Relaxed structures: P63/mcm Sc5Ge3(10-10) on P-421c Pd4Se(100)

2 cells of Sc5Ge3(10-10) on 3 of Pd4Se(100), with [0001] along [001]; the film is strained by −0.5% and −3.6% in the plane and +0.9% along its normal. The learned potential PET-MAD placed the film on the substrate, for up to three pairs of terminations. DFT then relaxed up to 6 Å on each side of the interface, with the rest of the substrate held and the rest of the film rigid, and the same atoms of each slab alone.

The interface (24 Ge, 60 Pd, 40 Sc and 15 Se atoms), relaxed in r2SCAN+rVV10:
139
Lattice="0 5.6772 0 -15.7651 0 0 0 0 40.32" pbc="T T F"
Se -13.102 2.848 7.237
Se -7.847 2.848 7.237
Se -2.592 2.848 7.237
Pd -11.861 4.776 8.086
Pd -6.606 4.776 8.086
Pd -1.351 4.776 8.086
Pd -11.223 1.968 8.502
Pd -5.968 1.968 8.502
Pd -0.713 1.968 8.502
Pd -13.807 0.989 8.688
Pd -8.552 0.989 8.688
Pd -3.296 0.989 8.688
Pd -14.422 3.781 9.059
Pd -9.168 3.781 9.059
Pd -3.912 3.781 9.059
Se -15.723 0.04 9.857
Se -10.467 0.04 9.857
Se -5.213 0.04 9.857
Pd -11.975 3.745 10.602
Pd -6.72 3.745 10.602
Pd -1.465 3.745 10.602
Pd -12.428 0.883 11.141
Pd -7.173 0.883 11.141
Pd -1.918 0.883 11.141
Pd -15.078 1.99 11.284
Pd -9.823 1.99 11.284
Pd -4.568 1.99 11.284
Pd -14.56 4.79 11.81
Pd -9.305 4.79 11.81
Pd -4.05 4.79 11.81
Se -13.138 2.839 12.518
Se -7.883 2.839 12.518
Se -2.627 2.839 12.518
Pd -11.728 4.797 13.192
Pd -6.473 4.797 13.192
Pd -1.218 4.797 13.192
Pd -11.184 1.958 13.735
Pd -5.929 1.958 13.735
Pd -0.674 1.958 13.735
Pd -13.812 0.88 13.928
Pd -8.557 0.88 13.928
Pd -3.302 0.88 13.928
Pd -14.317 3.743 14.412
Pd -9.118 3.726 14.467
Pd -3.808 3.753 14.482
Se -10.492 0.033 15.149
Se -5.298 5.634 15.129
Se -0.052 5.651 15.116
Pd -1.391 3.681 15.937
Pd -11.783 3.792 15.935
Pd -6.758 3.817 15.894
Pd -7.213 1.083 16.178
Pd -12.381 1.048 16.32
Pd -15.012 1.923 16.399
Pd -4.57 1.895 16.43
Pd -1.921 0.726 16.621
Pd -9.763 1.961 16.589
Pd -14.251 4.885 16.881
Pd -9.102 4.991 17.109
Pd -4.309 4.679 17.187
Se -2.745 2.795 17.744
Se -13.164 2.93 17.828
Pd -6.464 2.586 18.331
Se -8.806 3.032 18.49
Pd -6.773 5.512 18.541
Pd -15.662 0.422 18.712
Pd -15.656 3.277 18.654
Pd -4.311 1.084 19.146
Pd -11.837 1.323 19.143
Pd -10.885 4.261 19.185
Pd -2.248 4.824 19.173
Pd -9.223 0.786 19.625
Pd -13.477 4.756 19.739
Pd -1.827 1.894 19.869
Pd -4.874 4.09 19.864
Sc -14.269 1.635 20.57
Sc -8.164 4.256 20.741
Sc -6.312 1.377 20.793
Sc -0.357 4.409 20.974
Sc -11.206 2.833 21.373
Sc -11.276 0.006 21.516
Sc -3.325 0.079 21.508
Sc -3.385 2.917 21.672
Ge -8.811 1.474 21.999
Ge -0.864 1.47 22.087
Ge -13.603 4.196 22.102
Ge -5.779 4.343 22.109
Ge -12.782 1.508 23.396
Ge -9.682 4.275 23.395
Ge -4.909 1.424 23.453
Ge -1.801 4.352 23.478
Sc -7.292 2.868 23.849
Sc -7.321 0.036 23.852
Sc -15.134 0.059 23.871
Sc -15.191 2.895 23.888
Sc -10.282 1.462 24.448
Sc -2.403 1.469 24.51
Sc -12.157 4.288 24.485
Sc -4.296 4.316 24.524
Sc -13.131 1.459 26.156
Ge -8.152 1.474 26.156
Sc -5.249 1.459 26.156
Ge -0.269 1.474 26.156
Ge -14.317 4.299 26.157
Sc -9.337 4.308 26.157
Ge -6.434 4.299 26.157
Sc -1.455 4.308 26.157
Sc -10.278 1.466 27.832
Sc -2.396 1.466 27.832
Sc -12.19 4.301 27.832
Sc -4.307 4.301 27.832
Sc -15.174 0.045 28.456
Sc -7.291 0.045 28.456
Sc -15.175 2.885 28.458
Sc -7.292 2.885 28.458
Ge -12.773 1.465 28.824
Ge -4.89 1.465 28.824
Ge -9.693 4.304 28.825
Ge -1.811 4.304 28.825
Ge -8.817 1.463 30.427
Ge -0.935 1.463 30.427
Ge -13.651 4.302 30.427
Ge -5.769 4.302 30.427
Sc -11.236 0.044 30.728
Sc -3.353 0.044 30.728
Sc -11.235 2.884 30.728
Sc -3.352 2.884 30.728
Sc -14.2 1.465 31.327
Sc -6.317 1.465 31.327
Sc -8.271 4.302 31.33
Sc -0.388 4.302 31.33
Ge -12.229 1.463 32.999
Ge -4.347 1.463 32.999
Ge -10.244 4.302 33.002
Ge -2.361 4.302 33.002
Sc -9.526 1.473 33.107
Sc -1.643 1.473 33.107
Sc -12.948 4.304 33.107
Sc -5.065 4.304 33.107

The strained slab of P63/mcm Sc5Ge3(10-10) alone (24 Ge and 40 Sc atoms), relaxed in r2SCAN+rVV10:
64
Lattice="0 5.6772 0 -15.7651 0 0 0 0 25.6" pbc="T T F"
Sc -14.101 1.475 6.774
Sc -6.218 1.475 6.774
Sc -8.4 4.315 6.774
Sc -0.517 4.315 6.774
Sc -11.252 0.055 7.281
Sc -3.369 0.056 7.281
Sc -11.25 2.894 7.279
Sc -3.367 2.894 7.279
Ge -8.813 1.474 7.421
Ge -0.931 1.475 7.421
Ge -13.688 4.313 7.42
Ge -5.805 4.313 7.421
Ge -12.776 1.475 9.193
Ge -4.894 1.475 9.193
Ge -9.724 4.314 9.192
Ge -1.842 4.314 9.192
Sc -15.191 0.056 9.517
Sc -7.308 0.056 9.517
Sc -15.192 2.894 9.513
Sc -7.309 2.894 9.514
Sc -10.278 1.476 10.17
Sc -2.396 1.476 10.169
Sc -12.222 4.312 10.17
Sc -4.339 4.312 10.17
Sc -13.147 1.468 11.855
Ge -8.168 1.483 11.855
Sc -5.265 1.468 11.855
Ge -0.285 1.483 11.855
Ge -14.333 4.308 11.856
Sc -9.353 4.317 11.856
Ge -6.45 4.308 11.856
Sc -1.471 4.317 11.856
Sc -10.294 1.475 13.531
Sc -2.412 1.475 13.531
Sc -12.206 4.31 13.531
Sc -4.323 4.31 13.531
Sc -15.19 0.055 14.154
Sc -7.307 0.055 14.154
Sc -15.191 2.894 14.157
Sc -7.309 2.894 14.157
Ge -12.789 1.474 14.523
Ge -4.906 1.474 14.523
Ge -9.71 4.313 14.524
Ge -1.827 4.313 14.524
Ge -8.833 1.472 16.126
Ge -0.951 1.472 16.126
Ge -13.668 4.311 16.125
Ge -5.785 4.311 16.125
Sc -11.252 0.053 16.427
Sc -3.369 0.053 16.427
Sc -11.251 2.893 16.427
Sc -3.368 2.893 16.427
Sc -14.216 1.474 17.026
Sc -6.333 1.474 17.026
Sc -8.287 4.311 17.029
Sc -0.404 4.311 17.029
Ge -12.245 1.472 18.698
Ge -4.363 1.472 18.698
Ge -10.26 4.311 18.701
Ge -2.377 4.311 18.701
Sc -9.542 1.482 18.805
Sc -1.66 1.482 18.805
Sc -12.964 4.314 18.806
Sc -5.081 4.314 18.806

The interface (24 Ge, 60 Pd, 40 Sc and 15 Se atoms), relaxed in r2SCAN+rVV10:
139
Lattice="0 5.6772 0 -15.7651 0 0 0 0 40.32" pbc="T T F"
Se -13.102 2.848 7.322
Se -7.847 2.848 7.322
Se -2.592 2.848 7.322
Pd -11.861 4.776 8.171
Pd -6.606 4.776 8.171
Pd -1.351 4.776 8.171
Pd -11.223 1.968 8.587
Pd -5.968 1.968 8.587
Pd -0.713 1.968 8.587
Pd -13.807 0.989 8.774
Pd -8.552 0.989 8.774
Pd -3.296 0.989 8.774
Pd -14.422 3.781 9.144
Pd -9.168 3.781 9.144
Pd -3.912 3.781 9.144
Se -15.723 0.04 9.943
Se -10.467 0.04 9.943
Se -5.213 0.04 9.943
Pd -11.975 3.745 10.687
Pd -6.72 3.745 10.687
Pd -1.465 3.745 10.687
Pd -12.428 0.883 11.226
Pd -7.173 0.883 11.226
Pd -1.918 0.883 11.226
Pd -15.078 1.99 11.37
Pd -9.823 1.99 11.37
Pd -4.568 1.99 11.37
Pd -14.56 4.79 11.895
Pd -9.305 4.79 11.895
Pd -4.05 4.79 11.895
Se -13.138 2.839 12.603
Se -7.883 2.839 12.603
Se -2.627 2.839 12.603
Pd -11.728 4.797 13.278
Pd -6.473 4.797 13.278
Pd -1.218 4.797 13.278
Pd -11.184 1.958 13.821
Pd -5.929 1.958 13.821
Pd -0.674 1.958 13.821
Pd -13.812 0.88 14.013
Pd -8.557 0.88 14.013
Pd -3.302 0.88 14.013
Pd -9.079 3.771 14.498
Pd -14.396 3.725 14.616
Pd -3.807 3.671 14.571
Se -10.509 0.036 15.204
Se -5.21 0.001 15.195
Se -0.043 5.653 15.295
Pd -11.869 3.733 15.823
Pd -6.619 3.751 15.827
Pd -1.408 3.742 16.12
Pd -7.209 0.926 16.339
Pd -12.564 0.742 16.39
Pd -9.738 2.019 16.513
Pd -2.007 0.846 16.552
Pd -4.688 1.806 16.845
Pd -15.215 1.879 16.814
Pd -9.254 4.847 17.112
Pd -4.138 4.607 17.163
Pd -14.605 4.823 17.533
Se -13.167 2.829 17.581
Se -7.75 2.914 17.76
Se -2.751 2.783 17.966
Pd -11.625 4.521 18.55
Pd -6.492 5.109 18.45
Pd -11.252 1.686 18.659
Pd -0.683 0.99 19.145
Pd -3.568 0.638 19.173
Pd -8.695 1.027 19.174
Pd -0.787 3.865 19.263
Pd -9.101 3.942 19.678
Pd -13.897 2.652 19.909
Pd -5.915 1.849 19.959
Pd -4.713 4.273 20.301
Pd -12.478 0.308 20.525
Sc -3.009 2.481 20.849
Sc -11.185 2.84 20.936
Sc -14.867 5.286 20.855
Ge -2.028 5.332 20.911
Sc -7.029 5.285 20.996
Ge -9.964 0.03 21.127
Ge -8.134 2.331 21.219
Ge -0.214 2.387 21.183
Sc -5.949 2.552 22.684
Sc -4.095 5.314 22.707
Sc -13.887 2.457 22.806
Sc -11.982 5.447 22.943
Sc -9.006 3.966 23.247
Sc -1.122 3.917 23.349
Sc -1.138 1.075 23.376
Sc -9.003 1.12 23.532
Ge -3.499 2.511 23.708
Ge -14.515 5.343 23.739
Ge -6.593 5.328 23.745
Ge -11.406 2.598 23.766
Ge -15.347 2.513 25.274
Ge -7.437 2.582 25.268
Ge -10.539 5.323 25.319
Ge -2.661 5.346 25.258
Sc -5.069 1.099 25.63
Sc -12.94 1.117 25.668
Sc -12.977 3.948 25.719
Sc -5.032 3.934 25.668
Sc -9.951 2.52 26.299
Sc -2.068 2.52 26.299
Sc -8.042 5.363 26.299
Sc -0.16 5.363 26.299
Sc -14.982 2.527 27.974
Ge -12.079 2.518 27.974
Sc -7.1 2.527 27.974
Ge -4.197 2.518 27.974
Ge -13.797 5.37 27.974
Sc -10.894 5.356 27.974
Ge -5.914 5.37 27.974
Sc -3.011 5.356 27.974
Sc -9.968 2.522 29.632
Sc -2.085 2.522 29.632
Sc -8.026 5.362 29.633
Sc -0.143 5.362 29.633
Sc -12.939 1.104 30.279
Sc -5.056 1.104 30.279
Sc -12.936 3.942 30.276
Sc -5.054 3.942 30.276
Ge -15.349 2.525 30.626
Ge -7.466 2.525 30.626
Ge -10.526 5.363 30.625
Ge -2.643 5.363 30.625
Ge -11.418 2.521 32.374
Ge -3.536 2.521 32.374
Ge -14.456 5.36 32.373
Ge -6.574 5.36 32.373
Sc -8.997 1.104 32.515
Sc -1.114 1.104 32.515
Sc -8.999 3.942 32.515
Sc -1.117 3.942 32.515
Sc -14.016 2.529 33.033
Sc -6.133 2.529 33.033
Sc -11.86 5.363 33.035
Sc -3.977 5.363 33.035

The strained slab of P63/mcm Sc5Ge3(10-10) alone (24 Ge and 40 Sc atoms), relaxed in r2SCAN+rVV10:
64
Lattice="0 5.6772 0 -15.7651 0 0 0 0 25.6" pbc="T T F"
Sc -10.614 2.538 6.753
Sc -2.731 2.537 6.753
Sc -15.253 5.377 6.753
Sc -7.371 5.377 6.753
Ge -7.95 2.538 6.862
Ge -0.068 2.538 6.862
Ge -10.034 5.377 6.862
Ge -2.152 5.377 6.862
Sc -13.935 2.538 8.624
Sc -6.052 2.538 8.624
Sc -11.933 5.377 8.623
Sc -4.05 5.377 8.623
Sc -8.992 1.119 9.157
Sc -1.11 1.119 9.157
Sc -8.992 3.957 9.156
Sc -1.11 3.957 9.156
Ge -11.414 2.538 9.42
Ge -3.531 2.538 9.42
Ge -14.453 5.376 9.42
Ge -6.571 5.376 9.42
Ge -15.341 2.539 11.061
Ge -7.458 2.539 11.061
Ge -10.526 5.375 11.061
Ge -2.644 5.375 11.061
Sc -12.933 1.119 11.435
Sc -5.051 1.119 11.435
Sc -12.934 3.958 11.439
Sc -5.051 3.958 11.439
Sc -9.947 2.535 12.07
Sc -2.064 2.535 12.07
Sc -8.038 5.378 12.07
Sc -0.155 5.378 12.07
Sc -14.978 2.542 13.745
Ge -12.075 2.534 13.745
Sc -7.096 2.542 13.745
Ge -4.193 2.534 13.745
Ge -13.793 5.385 13.745
Sc -10.889 5.371 13.745
Ge -5.91 5.385 13.745
Sc -3.007 5.371 13.745
Sc -9.964 2.537 15.403
Sc -2.081 2.537 15.403
Sc -8.021 5.377 15.404
Sc -0.139 5.377 15.404
Sc -12.934 1.119 16.05
Sc -5.052 1.119 16.05
Sc -12.932 3.957 16.047
Sc -5.05 3.957 16.047
Ge -15.345 2.54 16.397
Ge -7.462 2.54 16.397
Ge -10.522 5.378 16.396
Ge -2.639 5.378 16.396
Ge -11.414 2.536 18.145
Ge -3.532 2.536 18.145
Ge -14.452 5.375 18.144
Ge -6.569 5.375 18.144
Sc -8.993 1.119 18.286
Sc -1.11 1.119 18.286
Sc -8.995 3.958 18.286
Sc -1.113 3.958 18.286
Sc -14.012 2.544 18.804
Sc -6.129 2.544 18.804
Sc -11.855 5.378 18.806
Sc -3.973 5.378 18.806

The interface (24 Ge, 60 Pd, 40 Sc and 15 Se atoms), relaxed in r2SCAN+rVV10:
139
Lattice="0 5.6772 0 -15.7651 0 0 0 0 40.32" pbc="T T F"
Se -13.102 2.848 7.22
Se -7.847 2.848 7.22
Se -2.592 2.848 7.22
Pd -11.861 4.776 8.069
Pd -6.606 4.776 8.069
Pd -1.351 4.776 8.069
Pd -11.223 1.968 8.485
Pd -5.968 1.968 8.485
Pd -0.713 1.968 8.485
Pd -13.807 0.989 8.672
Pd -8.552 0.989 8.672
Pd -3.296 0.989 8.672
Pd -14.422 3.781 9.043
Pd -9.168 3.781 9.043
Pd -3.912 3.781 9.043
Se -15.723 0.04 9.841
Se -10.467 0.04 9.841
Se -5.213 0.04 9.841
Pd -11.975 3.745 10.586
Pd -6.72 3.745 10.586
Pd -1.465 3.745 10.586
Pd -12.428 0.883 11.125
Pd -7.173 0.883 11.125
Pd -1.918 0.883 11.125
Pd -15.078 1.99 11.268
Pd -9.823 1.99 11.268
Pd -4.568 1.99 11.268
Pd -14.56 4.79 11.793
Pd -9.305 4.79 11.793
Pd -4.05 4.79 11.793
Se -13.138 2.839 12.501
Se -7.883 2.839 12.501
Se -2.627 2.839 12.501
Pd -11.728 4.797 13.176
Pd -6.473 4.797 13.176
Pd -1.218 4.797 13.176
Pd -11.184 1.958 13.719
Pd -5.929 1.958 13.719
Pd -0.674 1.958 13.719
Pd -13.812 0.88 13.911
Pd -8.557 0.88 13.911
Pd -3.302 0.88 13.911
Pd -14.38 3.693 14.423
Pd -9.146 3.719 14.44
Pd -3.807 3.728 14.482
Se -10.503 0.034 15.097
Se -15.753 0.083 15.109
Se -5.299 5.637 15.097
Pd -6.736 3.672 15.755
Pd -1.262 3.738 15.764
Pd -11.932 3.781 15.769
Pd -12.467 0.901 16.337
Pd -1.985 0.693 16.425
Pd -7.236 0.716 16.534
Pd -4.649 1.807 16.518
Pd -9.968 1.963 16.615
Pd -15.108 1.937 16.74
Pd -14.47 4.835 16.924
Pd -4.437 4.524 17.155
Pd -9.517 4.844 17.154
Se -2.621 2.825 17.438
Se -8.002 2.859 17.591
Se -12.953 2.868 17.723
Pd -1.337 4.795 18.742
Pd -11.932 5.035 18.758
Pd -3.733 0.652 18.935
Pd -5.92 2.497 18.907
Pd -14.78 3.587 19.202
Pd -14.448 0.58 19.287
Pd -8.723 0.992 19.299
Pd -1.137 1.771 19.253
Pd -11.242 2.042 19.331
Pd -6.316 5.316 19.306
Pd -8.968 3.892 19.629
Pd -3.44 3.267 19.718
Ge -10.504 5.469 20.785
Ge -2.633 5.334 20.901
Ge -7.388 2.416 20.969
Sc -12.83 3.814 21.043
Ge -15.258 2.252 21.107
Sc -4.957 1.16 21.196
Sc -12.866 0.997 21.299
Sc -5.204 4.007 21.364
Sc -0.013 5.18 21.534
Sc -9.94 2.438 21.83
Sc -2.058 2.417 21.849
Sc -7.981 5.361 21.8
Ge -13.774 5.231 23.515
Sc -10.867 5.308 23.525
Sc -2.984 5.34 23.545
Sc -14.928 2.452 23.61
Ge -12.051 2.514 23.551
Sc -7.076 2.48 23.58
Ge -4.184 2.487 23.593
Ge -5.891 5.406 23.602
Sc -9.931 2.49 25.225
Sc -8.03 5.333 25.231
Sc -0.127 5.318 25.205
Sc -2.07 2.496 25.255
Sc -12.92 1.067 25.865
Sc -5.037 1.067 25.865
Sc -12.918 3.905 25.861
Sc -5.036 3.905 25.861
Ge -15.322 2.491 26.263
Ge -7.44 2.491 26.263
Ge -10.515 5.323 26.26
Ge -2.633 5.323 26.26
Ge -11.381 2.489 27.774
Ge -3.498 2.489 27.774
Ge -14.457 5.321 27.776
Ge -6.575 5.321 27.776
Sc -8.979 1.068 28.173
Sc -1.096 1.068 28.173
Sc -8.981 3.906 28.176
Sc -1.098 3.906 28.176
Sc -13.867 2.484 28.78
Sc -5.985 2.484 28.78
Sc -11.973 5.325 28.78
Sc -4.09 5.325 28.78
Sc -11.021 2.488 30.456
Ge -8.073 2.488 30.452
Sc -3.139 2.488 30.456
Ge -0.19 2.488 30.452
Sc -14.823 5.321 30.455
Ge -9.889 5.327 30.454
Sc -6.941 5.321 30.455
Ge -2.006 5.327 30.454
Sc -13.856 2.485 32.3
Sc -5.974 2.485 32.3
Sc -11.986 5.324 32.306
Sc -4.103 5.324 32.306
Sc -8.978 1.067 32.71
Sc -1.096 1.067 32.71
Sc -8.979 3.902 32.712
Sc -1.097 3.902 32.712
Ge -11.267 2.486 33.132
Ge -3.385 2.486 33.132
Ge -14.576 5.323 33.129
Ge -6.693 5.323 33.129

The strained slab of P63/mcm Sc5Ge3(10-10) alone (24 Ge and 40 Sc atoms), relaxed in r2SCAN+rVV10:
64
Lattice="0 5.6772 0 -15.7651 0 0 0 0 25.6" pbc="T T F"
Ge -15.206 2.521 6.655
Ge -7.323 2.521 6.655
Ge -10.649 5.359 6.654
Ge -2.766 5.359 6.654
Sc -12.925 1.103 7.103
Sc -5.043 1.103 7.103
Sc -12.929 3.942 7.107
Sc -5.046 3.942 7.107
Sc -9.929 2.523 7.538
Sc -2.047 2.523 7.538
Sc -8.043 5.362 7.539
Sc -0.16 5.362 7.539
Sc -15.003 2.522 9.343
Sc -7.12 2.522 9.343
Sc -10.851 5.361 9.342
Sc -2.969 5.361 9.342
Ge -12.053 2.521 9.361
Ge -4.17 2.521 9.361
Ge -13.802 5.363 9.361
Ge -5.919 5.363 9.361
Sc -9.951 2.522 11.014
Sc -2.069 2.522 11.014
Sc -8.019 5.361 11.014
Sc -0.137 5.361 11.014
Sc -12.928 1.103 11.647
Sc -5.045 1.103 11.647
Sc -12.926 3.942 11.643
Sc -5.044 3.942 11.643
Ge -15.33 2.527 12.045
Ge -7.448 2.527 12.045
Ge -10.524 5.359 12.042
Ge -2.641 5.359 12.042
Ge -11.389 2.525 13.555
Ge -3.506 2.525 13.555
Ge -14.465 5.357 13.557
Ge -6.583 5.357 13.557
Sc -8.987 1.104 13.954
Sc -1.104 1.104 13.954
Sc -8.989 3.942 13.957
Sc -1.106 3.942 13.957
Sc -13.875 2.521 14.562
Sc -5.993 2.521 14.562
Sc -11.98 5.362 14.562
Sc -4.098 5.362 14.562
Sc -11.029 2.524 16.238
Ge -8.081 2.524 16.234
Sc -3.147 2.524 16.238
Ge -0.198 2.524 16.234
Sc -14.831 5.357 16.237
Ge -9.896 5.363 16.236
Sc -6.949 5.357 16.237
Ge -2.014 5.363 16.236
Sc -13.864 2.521 18.082
Sc -5.982 2.521 18.082
Sc -11.993 5.36 18.088
Sc -4.111 5.36 18.088
Sc -8.986 1.103 18.492
Sc -1.104 1.103 18.492
Sc -8.987 3.938 18.493
Sc -1.105 3.938 18.493
Ge -11.275 2.522 18.914
Ge -3.393 2.522 18.914
Ge -14.584 5.359 18.911
Ge -6.701 5.359 18.911
